Relaxed structures: GaP0.8125Sb0.1875/Al0.875Ga0.125As0.5P0.25Sb0.25 on GaAs(001)

Each layer is strained to the substrate's lattice, and an alloy is one quasirandom cell.

Bulk Al0.875Ga0.125As0.5P0.25Sb0.25, strained in its (001) plane (14 Al, 8 As, 2 Ga, 4 P and 4 Sb atoms), relaxed in r2SCAN+rVV10:
32
Lattice="7.9917 0 0 0 7.9917 0 0 0 11.6216" pbc="T T T"
Al 7.988 0.007 0.665
Al 7.962 3.988 0.741
Al 4.002 0.103 0.801
Ga 4.033 3.937 0.859
As 1.944 0.002 2.159
As 6.051 0.009 2.167
As 1.947 3.993 2.155
P 6.051 3.986 2.165
Al 1.886 2.019 3.547
Ga 6.101 2.05 3.554
Al 6.137 5.941 3.559
Al 1.863 5.968 3.578
As 0.015 2.035 5.069
Sb 3.989 2.045 5.067
P 0.009 5.943 5.062
Sb 3.997 5.942 5.064
Al 0.073 7.954 6.366
Al 0.011 4.015 6.539
Al 3.879 7.986 6.621
Al 4.001 3.998 6.789
As 1.901 0.015 8.016
Sb 6.048 0.011 8.007
P 1.937 3.981 8.003
P 6.066 3.971 7.999
Al 1.965 2.06 9.44
Al 6.12 5.841 9.428
Al 1.883 5.936 9.358
Al 6.018 2.138 9.513
As 0.011 2.034 10.914
As 3.984 2.044 10.913
As 0.019 5.956 10.924
Sb 3.992 5.977 10.902

A superlattice of the two layers (20 Al, 12 As, 28 Ga, 26 P and 10 Sb atoms), relaxed in r2SCAN:
96
Lattice="7.9917 0 0 0 7.9917 0 0 0 33.8653" pbc="T T T"
Ga 7.99 4.01 0.628
Ga 7.977 7.984 0.628
Ga 4 4.002 0.859
Ga 4.011 7.987 0.855
P 1.94 0.015 2.043
P 6.056 0.013 2.07
P 1.939 3.982 2.055
P 6.056 3.983 2.062
Ga 1.855 5.996 3.325
Ga 6.142 5.992 3.337
Ga 1.967 1.997 3.421
Ga 6.029 2 3.43
P 0.004 1.997 4.764
P 3.996 1.998 4.772
P 0.005 5.995 4.767
Sb 3.996 5.994 4.775
Ga 0.002 0.008 6.076
Ga 0.003 3.988 6.075
Ga 3.997 0.128 6.241
Ga 3.996 3.868 6.24
P 1.933 0.025 7.478
P 6.062 0.025 7.478
P 1.932 3.97 7.478
P 6.062 3.97 7.478
Ga 1.841 1.998 8.814
Ga 6.153 1.997 8.817
Ga 1.869 5.993 8.783
Ga 6.125 5.994 8.786
P 0.003 1.996 10.264
Sb 3.994 1.997 10.268
P 0.003 5.993 10.252
Sb 3.995 5.993 10.269
Ga 0.005 0.019 11.605
Ga 0.002 3.974 11.602
Ga 3.995 3.995 11.875
Ga 3.991 7.991 11.876
P 6.064 0.018 13.042
P 6.066 3.974 13.048
P 1.928 0.017 13.069
P 1.927 3.975 13.056
Ga 1.841 5.984 14.336
Ga 6.15 5.995 14.308
Ga 1.963 2.006 14.442
Ga 6.03 1.993 14.418
P 4.01 2.002 15.775
P 7.979 1.997 15.783
Sb 4.01 6.002 15.758
P 7.975 5.99 15.782
Al 7.985 0.006 17.085
Al 7.938 3.984 17.091
Ga 4.058 3.883 17.24
Al 4.002 0.144 17.252
As 1.94 3.983 18.506
As 1.936 0.006 18.58
As 6.056 0.011 18.594
P 6.061 3.975 18.564
Al 1.879 2.032 19.945
Ga 6.111 2.05 19.97
Al 6.137 5.932 19.963
Al 1.865 5.951 19.966
As 0.022 2.04 21.484
Sb 3.986 2.05 21.469
P 0.014 5.937 21.46
Sb 3.993 5.935 21.464
Al 0.074 7.951 22.77
Al 0.011 4.018 22.951
Al 3.874 7.984 23.021
Al 4 3.998 23.196
As 1.901 0.013 24.423
Sb 6.045 0.009 24.414
P 1.938 3.983 24.412
P 6.065 3.972 24.409
Al 1.966 2.061 25.849
Al 6.121 5.837 25.841
Al 1.884 5.935 25.769
Al 6.018 2.139 25.925
As 0.015 2.043 27.329
As 3.981 2.052 27.327
As 0.022 5.949 27.338
Sb 3.989 5.974 27.312
Al 7.987 0.008 28.689
Al 4 0.103 28.823
Al 7.972 3.989 28.796
Ga 4.022 3.943 28.907
As 6.047 0.007 30.181
As 1.948 3.998 30.246
P 6.047 3.992 30.204
As 1.943 7.991 30.177
Al 1.891 1.984 31.6
Ga 6.09 2.042 31.573
Al 1.851 6.007 31.65
Al 6.138 5.954 31.592
Sb 4.005 2.001 33.115
As 7.984 2.001 33.085
Sb 4.01 5.994 33.109
P 7.975 5.993 33.11
